Relaxed surfaces of Sr2TiVN4 (P4mm)

Miller indices refer to the conventional cell with roughly a = 3.9 Å, c = 7.7 Å. A slab's termination, or an adsorbate's site, needn't be the most stable one. Unless it was free, the lattice is the bulk crystal's, which may come from another functional.

A (001) slab (16 N, 8 Sr, 4 Ti and 4 V atoms, net moment 0.2 μB), relaxed in r2SCAN with the first 10 atoms held:
32
Lattice="5.4647 0 0 0 5.4647 0 0 0 28.053" pbc="T T F"
V 2.732 0 10.929
V 0 2.732 10.929
N 2.732 0 12.663
N 0 2.732 12.663
Sr 0 0 12.753
Sr 2.732 2.732 12.753
Sr 2.732 0 15.3
Sr 0 2.732 15.3
N 0 0 15.353
N 2.732 2.732 15.353
Sr 2.732 0 7.619
Sr 0 2.732 7.619
N 0 0 7.792
N 2.732 2.732 7.792
Ti 0 0 9.612
Ti 2.732 2.732 9.612
N 1.366 1.366 10.301
N 4.099 1.366 10.301
N 1.366 4.099 10.301
N 4.099 4.099 10.301
Ti 0 0 17.197
Ti 2.732 2.732 17.197
N 1.366 1.366 17.87
N 4.099 1.366 17.87
N 1.366 4.098 17.87
N 4.099 4.098 17.87
V 2.732 0 18.523
V 0 2.732 18.523
N 2.732 0 20.242
N 0 2.732 20.242
Sr 0 0 20.37
Sr 2.732 2.732 20.37

A (110) slab (16 N, 8 Sr, 4 Ti and 4 V atoms), relaxed in r2SCAN:
32
Lattice="5.4647 0 0 0 7.5999 0 0 0 26.3295" pbc="T T F"
N 4.034 4.003 7.99
Sr 2.682 6.347 8.873
Sr 5.442 1.225 9.099
N 2.723 1.272 9.144
Ti 2.792 3.105 9.146
V 5.259 4.52 9.155
N 5.353 6.254 9.237
N 1.341 3.858 10.347
N 4.088 3.59 10.544
V 2.734 4.443 11.746
N 2.767 6.163 11.725
Sr 2.82 1.178 11.772
N 0.103 1.281 11.83
Ti 0.091 3.118 11.83
Sr 0.045 6.287 11.834
N 1.448 3.862 13.16
N 4.181 3.862 13.17
N 2.836 1.28 14.5
Ti 2.823 3.117 14.5
Sr 2.778 6.286 14.497
Sr 0.088 1.178 14.558
V 0.002 4.442 14.584
N 0.035 6.162 14.605
N 1.356 3.59 15.786
N 4.074 3.857 15.983
N 2.622 6.253 17.094
Sr 2.711 1.224 17.231
N 5.457 1.271 17.186
Ti 0.061 3.104 17.185
V 2.528 4.518 17.176
Sr 5.415 6.346 17.456
N 1.305 3.999 18.341

A (115) slab (64 N, 32 Sr, 16 Ti and 16 V atoms, net moment 2.9 μB), relaxed in r2SCAN with the first 64 atoms held:
128
Lattice="5.4647 0 0 0 31.2668 0 0 0 29.1139" pbc="T T F"
N 1.366 13.905 11.938
N 4.099 13.905 11.938
N 1.366 29.538 11.938
N 4.099 29.538 11.938
N 2.732 3.017 12.037
Ti 2.732 12.385 12.016
N 0 18.65 12.037
Ti 0 28.019 12.016
Sr 0 3.061 12.116
Sr 2.732 18.694 12.116
Sr 0 6.686 13.013
Sr 2.732 22.32 13.013
N 2.732 6.712 13.059
N 0 22.346 13.059
V 0 13.032 13.179
V 2.732 28.665 13.179
Ti 0 9.997 13.344
N 1.366 11.517 13.266
N 4.099 11.517 13.266
Ti 2.732 25.631 13.344
N 1.366 27.151 13.266
N 4.099 27.151 13.266
N 0 0.629 13.365
Sr 2.732 0.673 13.444
Sr 0 16.306 13.444
N 2.732 16.262 13.365
Sr 2.732 4.299 14.341
Sr 0 19.932 14.341
N 0 4.324 14.388
N 2.732 19.958 14.388
V 2.732 10.644 14.507
V 0 26.278 14.507
N 1.366 9.129 14.594
N 4.099 9.129 14.594
N 1.366 24.763 14.594
N 4.099 24.763 14.594
Ti 2.732 7.61 14.673
N 0 13.875 14.694
Ti 0 23.243 14.673
N 2.732 29.508 14.694
Sr 2.732 13.918 14.772
Sr 0 29.552 14.772
Sr 0 1.911 15.67
N 2.732 1.937 15.716
Sr 2.732 17.544 15.67
N 0 17.57 15.716
V 0 8.256 15.835
V 2.732 23.89 15.835
N 1.366 6.742 15.923
N 4.099 6.742 15.923
N 1.366 22.375 15.923
N 4.099 22.375 15.923
Ti 0 5.222 16.001
N 2.732 11.487 16.022
Ti 2.732 20.855 16.001
N 0 27.12 16.022
Sr 0 11.531 16.101
Sr 2.732 27.164 16.101
Sr 0 15.157 16.998
N 2.732 15.182 17.044
N 0 30.816 17.044
Sr 2.732 30.79 16.998
V 2.732 5.869 17.164
V 0 21.502 17.164
Sr 2.732 0.439 7.758
N 0 0.411 7.934
Sr 0 29.331 8.934
Sr 2.732 13.707 9.067
N 2.732 29.512 9.099
N 0 13.712 9.228
V 0 4.218 9.321
Ti 0 1.433 9.4
N 1.376 3.093 9.421
N 4.088 3.093 9.421
Sr 0 11.36 10.25
Sr 2.732 27.009 10.312
N 2.732 11.515 10.416
N 0 27.106 10.442
V 2.732 2.16 10.538
N 1.382 0.658 10.658
N 4.083 0.658 10.658
Sr 2.732 5.226 10.661
N 0 5.282 10.702
Ti 0 14.718 10.707
V 0 17.528 10.689
Ti 2.732 30.374 10.708
N 1.368 16.392 10.777
N 4.096 16.392 10.777
Sr 2.732 9.098 11.632
Sr 0 24.623 11.602
N 0 9.153 11.761
N 2.732 24.745 11.759
V 0 31.059 11.84
V 2.732 15.45 11.852
Ti 2.732 2.846 17.32
N 1.364 4.377 17.269
N 4.1 4.377 17.269
N 0 9.085 17.347
Ti 0 18.428 17.3
N 1.364 20.002 17.273
N 4.101 20.002 17.273
N 2.732 24.671 17.345
Sr 2.732 9.162 17.41
Sr 0 24.728 17.419
N 1.398 17.562 18.423
N 4.067 17.562 18.423
V 2.732 19.095 18.409
N 2.732 28.597 18.379
Sr 0 28.659 18.435
V 0 3.48 18.499
Ti 0 0.478 18.613
N 1.369 2.003 18.571
N 4.096 2.003 18.571
Ti 2.732 16.25 18.559
Sr 0 6.728 18.713
N 2.732 6.72 18.663
N 0 22.299 18.686
Sr 2.732 22.352 18.771
V 2.732 1.097 19.76
N 1.375 30.858 19.779
N 4.09 30.858 19.779
Sr 0 19.806 19.93
N 2.732 19.984 19.854
Ti 2.732 29.57 19.933
N 0 4.284 20.019
Sr 2.732 4.319 20.076
N 2.732 2.007 21.2
Sr 0 1.749 21.293

A (114) slab (32 N, 16 Sr, 8 Ti and 8 V atoms, net moment 1.3 μB), relaxed in r2SCAN with the first 32 atoms held:
64
Lattice="5.4647 0 0 0 13.3121 0 0 0 28.9082" pbc="T T F"
N 0 1.3 11.775
Sr 2.732 1.351 11.849
V 2.732 11.379 11.911
N 1.366 9.88 12.149
N 4.099 9.88 12.149
Sr 2.732 5.048 12.38
N 0 5.078 12.423
Ti 2.732 8.376 12.379
N 2.732 12.368 13.335
Sr 0 12.42 13.409
V 0 9.135 13.471
N 1.366 7.637 13.709
N 4.099 7.637 13.709
Sr 0 2.805 13.94
Ti 0 6.132 13.939
N 2.732 2.835 13.983
N 0 10.125 14.895
V 2.732 6.892 15.031
Sr 2.732 10.176 14.969
N 1.366 5.393 15.269
N 4.099 5.393 15.269
N 0 0.592 15.543
Sr 2.732 0.562 15.5
Ti 2.732 3.889 15.499
Sr 0 7.933 16.528
N 2.732 7.882 16.455
V 0 4.649 16.591
N 1.366 3.15 16.829
N 4.099 3.15 16.829
Ti 0 1.646 17.059
Sr 0 11.63 17.059
N 2.732 11.661 17.103
Sr 0 11.634 7.761
N 2.732 11.621 7.956
V 2.732 2.226 8.952
N 1.356 1.116 9.164
N 4.109 1.116 9.164
Sr 2.732 9.372 9.157
N 0 9.595 9.326
Ti 2.732 12.779 9.316
Sr 0 3.36 10.186
N 2.732 3.422 10.22
V 0 0.298 10.371
N 1.353 12.139 10.651
N 4.112 12.139 10.651
Sr 0 7.297 10.774
Ti 0 10.609 10.843
N 2.732 7.373 10.888
N 0 5.577 18.016
V 2.732 2.394 18.148
Sr 2.732 5.641 18.093
N 1.365 0.932 18.389
N 4.1 0.932 18.389
N 0 9.581 18.647
Ti 2.732 12.732 18.578
Sr 2.732 9.646 18.696
V 0 0.158 19.647
N 2.732 3.342 19.581
Sr 0 3.422 19.673
N 1.354 11.967 19.822
N 4.111 11.967 19.822
Ti 0 10.699 20.099
N 0 1.202 20.987
Sr 2.732 0.98 21.109
